Relaxed structures from a DFT study of RhO(MeCp) adsorbed on Rh(111)

They can include metastable forms and reference structures, such as a clean host or a free molecule. Learned potentials proposed many of the starting structures, and made any amorphous part.

A slab (C6H7ORh65), relaxed in rev-vdW-DF2 with the first 32 atoms held:
79
Lattice="10.7803 0 0 -5.3901 9.336 0 0 0 25" pbc="T T F"
Rh 0 1.556 6
Rh 2.695 1.556 6
Rh 5.39 1.556 6
Rh 8.085 1.556 6
Rh -1.347 3.89 6
Rh 1.347 3.89 6
Rh 4.043 3.89 6
Rh 6.738 3.89 6
Rh -2.695 6.224 6
Rh 0 6.224 6
Rh 2.695 6.224 6
Rh 5.39 6.224 6
Rh -4.043 8.558 6
Rh -1.348 8.558 6
Rh 1.348 8.558 6
Rh 4.043 8.558 6
Rh 1.347 0.778 8.2
Rh 4.043 0.778 8.2
Rh 6.738 0.778 8.2
Rh 9.433 0.778 8.2
Rh 0 3.112 8.2
Rh 2.695 3.112 8.2
Rh 5.39 3.112 8.2
Rh 8.085 3.112 8.2
Rh -1.347 5.446 8.2
Rh 1.347 5.446 8.2
Rh 4.043 5.446 8.2
Rh 6.738 5.446 8.2
Rh -2.695 7.78 8.2
Rh 0 7.78 8.2
Rh 2.695 7.78 8.2
Rh 5.39 7.78 8.2
Rh 2.689 0.005 10.364
Rh 5.383 0.009 10.365
Rh 8.084 0 10.362
Rh 10.775 0.001 10.365
Rh 1.345 2.339 10.366
Rh 6.729 2.337 10.36
Rh 9.428 2.337 10.361
Rh 4.036 2.361 10.399
Rh 0 4.669 10.363
Rh 2.696 4.671 10.364
Rh 5.384 4.672 10.361
Rh 8.078 4.675 10.362
Rh -1.36 7.003 10.367
Rh 1.358 6.995 10.381
Rh 4.04 7 10.363
Rh 6.712 6.996 10.398
Rh 5.389 1.55 12.533
Rh 8.084 1.549 12.527
Rh 0.002 1.556 12.532
Rh 2.689 1.557 12.536
Rh 6.814 3.845 12.528
Rh -1.343 3.895 12.528
Rh 1.308 3.875 12.531
Rh -2.692 6.228 12.538
Rh -0.012 6.231 12.531
Rh -4.044 8.566 12.536
Rh -1.354 8.562 12.533
Rh 1.337 8.565 12.529
Rh 4.035 8.602 12.53
Rh 4.034 3.852 12.639
Rh 2.621 6.267 12.574
Rh 5.413 6.262 12.624
O 4.027 5.455 13.908
Rh 5.666 4.572 14.718
H 6.11 1.102 15.364
H 8.087 3.047 15.355
C 7.281 3.603 15.83
H -2.701 5.707 15.865
H 4.547 1.496 16.124
C 7.28 5.009 16.108
C 5.636 1.61 16.218
C 6.031 3.046 16.276
C 6.03 5.333 16.738
C 5.265 4.128 16.838
H 5.959 1.093 17.138
H 5.712 6.325 17.05
H 4.257 4.038 17.238

A slab (C6H7ORh65), relaxed in rev-vdW-DF2 with the first 32 atoms held:
79
Lattice="10.7803 0 0 -5.3901 9.336 0 0 0 25" pbc="T T F"
Rh 0 1.556 6
Rh 2.695 1.556 6
Rh 5.39 1.556 6
Rh 8.085 1.556 6
Rh -1.347 3.89 6
Rh 1.347 3.89 6
Rh 4.043 3.89 6
Rh 6.738 3.89 6
Rh -2.695 6.224 6
Rh 0 6.224 6
Rh 2.695 6.224 6
Rh 5.39 6.224 6
Rh -4.043 8.558 6
Rh -1.348 8.558 6
Rh 1.348 8.558 6
Rh 4.043 8.558 6
Rh 1.347 0.778 8.2
Rh 4.043 0.778 8.2
Rh 6.738 0.778 8.2
Rh 9.433 0.778 8.2
Rh 0 3.112 8.2
Rh 2.695 3.112 8.2
Rh 5.39 3.112 8.2
Rh 8.085 3.112 8.2
Rh -1.347 5.446 8.2
Rh 1.347 5.446 8.2
Rh 4.043 5.446 8.2
Rh 6.738 5.446 8.2
Rh -2.695 7.78 8.2
Rh 0 7.78 8.2
Rh 2.695 7.78 8.2
Rh 5.39 7.78 8.2
Rh 8.073 0.002 10.365
Rh 1.346 2.334 10.363
Rh 4.037 2.334 10.366
Rh 6.731 2.337 10.364
Rh 9.425 2.345 10.367
Rh -2.702 4.693 10.398
Rh -0.01 4.672 10.362
Rh 2.69 4.67 10.361
Rh 5.387 4.672 10.366
Rh -4.042 7.006 10.363
Rh -1.354 7.006 10.361
Rh 1.34 7.008 10.36
Rh 4.042 7.003 10.363
Rh -5.38 9.331 10.381
Rh -2.697 9.334 10.364
Rh -0.026 9.329 10.398
Rh -0.012 1.563 12.531
Rh 2.688 1.598 12.531
Rh 5.386 1.561 12.536
Rh 8.079 1.56 12.533
Rh -1.349 3.886 12.538
Rh 1.345 3.884 12.529
Rh 4.043 3.889 12.532
Rh 6.73 3.888 12.536
Rh 0.077 6.181 12.529
Rh 2.7 6.229 12.527
Rh 5.349 6.209 12.53
Rh 1.352 8.563 12.533
Rh 4.031 8.565 12.529
Rh -2.715 6.186 12.626
Rh -4.118 8.601 12.574
Rh -1.32 8.586 12.637
O -2.712 7.79 13.907
Rh -1.122 6.825 14.719
H 1.431 5.541 15.36
H 2.08 8.237 15.357
C 0.539 5.946 15.834
H -0.852 4.178 15.877
H 6.325 0.041 16.11
C -0.666 5.224 16.115
C 1.399 8.386 16.21
C 0.373 7.307 16.274
C -1.588 6.131 16.742
C -0.948 7.408 16.836
H -2.601 5.893 17.056
H 2.008 8.382 17.131
H -1.391 8.32 17.232

A slab (C6H7ORh65), relaxed in rev-vdW-DF2 with the first 32 atoms held:
79
Lattice="10.7803 0 0 -5.3901 9.336 0 0 0 25" pbc="T T F"
Rh 0 1.556 6
Rh 2.695 1.556 6
Rh 5.39 1.556 6
Rh 8.085 1.556 6
Rh -1.347 3.89 6
Rh 1.347 3.89 6
Rh 4.043 3.89 6
Rh 6.738 3.89 6
Rh -2.695 6.224 6
Rh 0 6.224 6
Rh 2.695 6.224 6
Rh 5.39 6.224 6
Rh -4.043 8.558 6
Rh -1.348 8.558 6
Rh 1.348 8.558 6
Rh 4.043 8.558 6
Rh 1.347 0.778 8.2
Rh 4.043 0.778 8.2
Rh 6.738 0.778 8.2
Rh 9.433 0.778 8.2
Rh 0 3.112 8.2
Rh 2.695 3.112 8.2
Rh 5.39 3.112 8.2
Rh 8.085 3.112 8.2
Rh -1.347 5.446 8.2
Rh 1.347 5.446 8.2
Rh 4.043 5.446 8.2
Rh 6.738 5.446 8.2
Rh -2.695 7.78 8.2
Rh 0 7.78 8.2
Rh 2.695 7.78 8.2
Rh 5.39 7.78 8.2
Rh 2.692 0.009 10.352
Rh 5.391 0.012 10.362
Rh -1.344 2.329 10.376
Rh 1.338 2.331 10.371
Rh 4.04 2.342 10.362
Rh 6.74 2.343 10.372
Rh -0.008 4.67 10.365
Rh 2.689 4.675 10.365
Rh 5.386 4.699 10.393
Rh 8.08 4.673 10.368
Rh -1.353 7.008 10.362
Rh 1.345 7.005 10.363
Rh 4.039 7.008 10.364
Rh 6.726 7.001 10.367
Rh 2.703 9.331 10.391
Rh 5.388 9.328 10.369
Rh 2.708 1.573 12.524
Rh 5.383 1.573 12.534
Rh 8.066 1.569 12.54
Rh -1.358 3.892 12.535
Rh 1.334 3.884 12.529
Rh 4.035 3.895 12.53
Rh 6.723 3.919 12.54
Rh -2.679 6.224 12.536
Rh -0.015 6.224 12.529
Rh 2.635 6.202 12.522
Rh -3.967 8.55 12.526
Rh -1.342 8.57 12.53
Rh 1.313 8.57 12.533
Rh -0.006 1.574 12.558
Rh 5.393 6.25 12.64
Rh 3.966 8.567 12.638
O 4.714 7.449 14.12
Rh -5.216 9.198 14.654
H 2.545 1.397 15.389
H 0.175 2.709 15.444
C 1.614 1.021 15.814
C 0.361 1.714 15.841
H -2.13 8.091 15.853
C -3.95 9.068 16.436
C 10.184 0.874 16.509
H -3.319 7.024 16.643
C -2.892 8.037 16.645
H 9.134 1.106 16.666
C 5.454 9 16.862
H 4.986 8.133 17.326
H -2.389 8.194 17.614

A slab (C6H7ORh65), relaxed in rev-vdW-DF2 with the first 32 atoms held:
79
Lattice="10.7803 0 0 -5.3901 9.336 0 0 0 25" pbc="T T F"
Rh 0 1.556 6
Rh 2.695 1.556 6
Rh 5.39 1.556 6
Rh 8.085 1.556 6
Rh -1.347 3.89 6
Rh 1.347 3.89 6
Rh 4.043 3.89 6
Rh 6.738 3.89 6
Rh -2.695 6.224 6
Rh 0 6.224 6
Rh 2.695 6.224 6
Rh 5.39 6.224 6
Rh -4.043 8.558 6
Rh -1.348 8.558 6
Rh 1.348 8.558 6
Rh 4.043 8.558 6
Rh 1.347 0.778 8.2
Rh 4.043 0.778 8.2
Rh 6.738 0.778 8.2
Rh 9.433 0.778 8.2
Rh 0 3.112 8.2
Rh 2.695 3.112 8.2
Rh 5.39 3.112 8.2
Rh 8.085 3.112 8.2
Rh -1.347 5.446 8.2
Rh 1.347 5.446 8.2
Rh 4.043 5.446 8.2
Rh 6.738 5.446 8.2
Rh -2.695 7.78 8.2
Rh 0 7.78 8.2
Rh 2.695 7.78 8.2
Rh 5.39 7.78 8.2
Rh 2.69 0.002 10.361
Rh 8.08 0.002 10.367
Rh 1.343 2.334 10.361
Rh 4.039 2.333 10.365
Rh 6.729 2.33 10.362
Rh 9.435 2.328 10.366
Rh -2.698 4.687 10.384
Rh -0.007 4.675 10.364
Rh 2.691 4.672 10.362
Rh 5.387 4.676 10.363
Rh -4.044 7.01 10.367
Rh -1.353 7.01 10.362
Rh 1.341 7.006 10.363
Rh 4.04 7.004 10.364
Rh -5.376 9.325 10.393
Rh -0.023 9.325 10.396
Rh -0.019 1.571 12.539
Rh 2.686 1.646 12.522
Rh 5.394 1.566 12.532
Rh 8.077 1.559 12.534
Rh -1.354 3.888 12.53
Rh 1.337 3.902 12.528
Rh 4.044 3.901 12.527
Rh 6.734 3.89 12.525
Rh 0.03 6.209 12.532
Rh 2.69 6.235 12.533
Rh 5.347 6.213 12.529
Rh 1.345 8.56 12.539
Rh 4.029 8.563 12.538
Rh -2.696 6.157 12.565
Rh -4.097 8.579 12.635
Rh -1.311 8.57 12.633
O -2.712 7.799 13.909
Rh 2.683 0.317 14.724
H 5.647 2.162 15.401
H 3.061 3.15 15.358
H 0.638 2.042 15.841
C 2.883 2.188 15.835
C 1.601 1.605 16.097
H 5.93 0.574 16.159
C 3.902 1.282 16.295
C 5.374 1.517 16.251
C 1.817 0.334 16.736
C 3.229 0.141 16.857
H -4.348 8.972 17.043
H 5.702 2.022 17.176
H -1.667 8.597 17.264

A slab (C6H7ORh65), relaxed in rev-vdW-DF2 with the first 32 atoms held:
79
Lattice="10.7803 0 0 -5.3901 9.336 0 0 0 25" pbc="T T F"
Rh 0 1.556 6
Rh 2.695 1.556 6
Rh 5.39 1.556 6
Rh 8.085 1.556 6
Rh -1.347 3.89 6
Rh 1.347 3.89 6
Rh 4.043 3.89 6
Rh 6.738 3.89 6
Rh -2.695 6.224 6
Rh 0 6.224 6
Rh 2.695 6.224 6
Rh 5.39 6.224 6
Rh -4.043 8.558 6
Rh -1.348 8.558 6
Rh 1.348 8.558 6
Rh 4.043 8.558 6
Rh 1.347 0.778 8.2
Rh 4.043 0.778 8.2
Rh 6.738 0.778 8.2
Rh 9.433 0.778 8.2
Rh 0 3.112 8.2
Rh 2.695 3.112 8.2
Rh 5.39 3.112 8.2
Rh 8.085 3.112 8.2
Rh -1.347 5.446 8.2
Rh 1.347 5.446 8.2
Rh 4.043 5.446 8.2
Rh 6.738 5.446 8.2
Rh -2.695 7.78 8.2
Rh 0 7.78 8.2
Rh 2.695 7.78 8.2
Rh 5.39 7.78 8.2
Rh 2.684 0.004 10.368
Rh 5.389 -0.001 10.365
Rh 8.082 0.003 10.36
Rh 10.768 0.01 10.367
Rh 1.348 2.335 10.357
Rh 4.045 2.336 10.361
Rh 6.756 2.322 10.394
Rh 9.422 2.33 10.375
Rh -2.696 4.67 10.367
Rh -0.003 4.67 10.361
Rh 2.699 4.671 10.361
Rh 5.394 4.673 10.372
Rh -4.05 7.016 10.375
Rh -1.356 7.004 10.363
Rh 1.345 7.005 10.364
Rh 4.038 7.021 10.392
Rh 0.028 1.631 12.538
Rh 2.712 1.57 12.524
Rh 5.378 1.56 12.533
Rh -1.348 3.919 12.533
Rh 1.35 3.901 12.529
Rh 4.046 3.89 12.534
Rh 6.749 3.879 12.539
Rh -2.707 6.224 12.535
Rh -0.012 6.223 12.532
Rh 2.683 6.204 12.531
Rh 5.385 6.215 12.537
Rh 1.289 8.537 12.522
Rh -1.366 8.561 12.527
Rh 8.096 1.56 12.643
Rh 4.001 8.507 12.636
Rh -4.032 8.559 12.561
O 8.79 0.377 14.123
Rh -0.056 0.184 14.657
H -2.843 8.239 15.284
H 6.075 6.156 15.461
H 2.315 1.583 15.601
C -3.681 8.757 15.747
C 1.593 0.837 15.928
C 5.934 8.121 16.317
H 4.592 6.443 16.408
C 5.669 6.654 16.356
C 0.35 1.093 16.6
C 5.106 9.163 16.837
H -0.039 2.071 16.871
H 6.152 6.201 17.238
H 4.127 9.017 17.29
